Relaxed crystal structures

GeSe (Cmcm), relaxed in optB86b-vdW:
{"group": "Cmcm", "cell": {"a": 4.015, "b": 11.244, "c": 4.042}, "sites": [["Ge", "4c", 0, 0.1382, 0.25], ["Se", "4c", 0, 0.3629, 0.25]]}

SnTe (Cmcm), relaxed in optB86b-vdW:
{"group": "Cmcm", "cell": {"a": 4.506, "b": 12.327, "c": 4.549}, "sites": [["Sn", "4c", 0, 0.1268, 0.25], ["Te", "4c", 0, 0.3656, 0.25]]}

GaBr (Cmcm), relaxed in optB86b-vdW:
{"group": "Cmcm", "cell": {"a": 4.346, "b": 11.55, "c": 4.331}, "sites": [["Ga", "4c", 0, 0.1068, 0.25], ["Br", "4c", 0, 0.3536, 0.25]]}

TlI (Cmcm), relaxed in optB86b-vdW:
{"group": "Cmcm", "cell": {"a": 4.57, "b": 12.886, "c": 5.246}, "sites": [["Tl", "4c", 0, 0.1064, 0.25], ["I", "4c", 0, 0.3654, 0.25]]}
